Relaxed surfaces of Tm2Mo2C3 (C2/m)

Miller indices refer to the conventional cell with roughly a = 11.3 Å, b = 3.4 Å, c = 5.6 Å, beta = 108.8°. A slab's termination, or an adsorbate's site, needn't be the most stable one. Unless it was free, the lattice is the bulk crystal's, which may come from another functional.

A (001) slab (6 C, 4 Mo and 4 Tm atoms), relaxed in RPBE:
14
Lattice="3.3768 0 0 1.6884 5.6626 0 0 0 24.1184" pbc="T T F"
Tm 1.688 2.505 7.773
C 3.377 4.417 7.999
Mo 1.688 5.425 8.689
C 3.377 1.739 9.332
Mo 3.377 3.649 10.1
C 1.688 4.823 10.698
Tm 1.688 1.03 11.088
Tm 1.688 4.327 13.03
C 1.688 0.535 13.421
Mo 3.377 1.708 14.018
C 3.377 3.619 14.786
Mo 3.377 5.595 15.429
C 3.377 0.941 16.12
Tm 1.688 2.853 16.346

A (001) slab with N added as an adsorbate (12 C, 8 Mo, 1 N and 8 Tm atoms), relaxed in RPBE with the first 16 atoms held:
29
Lattice="1.6884 5.6626 0 -6.7536 0 0 0 0 24.1184" pbc="T T F"
Tm -5.065 2.505 6.523
Tm -1.688 2.505 6.523
C -3.377 4.417 6.749
C 0 4.417 6.749
Mo -5.065 5.425 7.439
Mo -1.688 5.425 7.439
C -3.377 1.739 8.082
C 0 1.739 8.082
Mo -3.377 3.649 8.85
Mo 0 3.649 8.85
C -5.065 4.823 9.448
C -1.688 4.823 9.448
Tm -5.065 1.03 9.838
Tm -1.688 1.03 9.838
Tm -5.065 4.327 11.78
Tm -1.688 4.327 11.78
C -5.04 0.544 12.188
C -1.703 0.571 12.222
Mo -0.015 1.635 12.777
Mo -3.337 1.664 12.787
C -0.001 3.534 13.308
C -3.365 3.601 13.574
Mo -3.35 5.561 14.169
Mo -0.005 5.435 14.473
C 0.028 0.903 14.816
C -3.347 0.952 14.845
Tm -5.108 2.862 15.146
Tm -1.613 2.859 15.129
N 0.017 4.177 15.88

A (001) slab with N added as an adsorbate (12 C, 8 Mo, 1 N and 8 Tm atoms), relaxed in RPBE with the first 16 atoms held:
29
Lattice="1.6884 5.6626 0 -6.7536 0 0 0 0 24.1184" pbc="T T F"
Tm -5.065 2.505 6.523
Tm -1.688 2.505 6.523
C -3.377 4.417 6.749
C 0 4.417 6.749
Mo -5.065 5.425 7.439
Mo -1.688 5.425 7.439
C -3.377 1.739 8.082
C 0 1.739 8.082
Mo -3.377 3.649 8.85
Mo 0 3.649 8.85
C -5.065 4.823 9.448
C -1.688 4.823 9.448
Tm -5.065 1.03 9.838
Tm -1.688 1.03 9.838
Tm -5.065 4.327 11.78
Tm -1.688 4.327 11.78
C -5.068 0.514 12.18
C -1.684 0.519 12.182
Mo -3.372 1.653 12.814
Mo 0.003 1.733 12.755
C 0.024 3.615 13.511
C -3.411 3.558 13.572
Mo -3.413 5.565 14.163
Mo 0.045 5.59 14.202
C 0.015 0.967 14.901
Tm -5.105 2.846 15.143
Tm -1.69 3.072 15.118
C -3.403 1.029 15.235
N -1.673 5.358 15.523
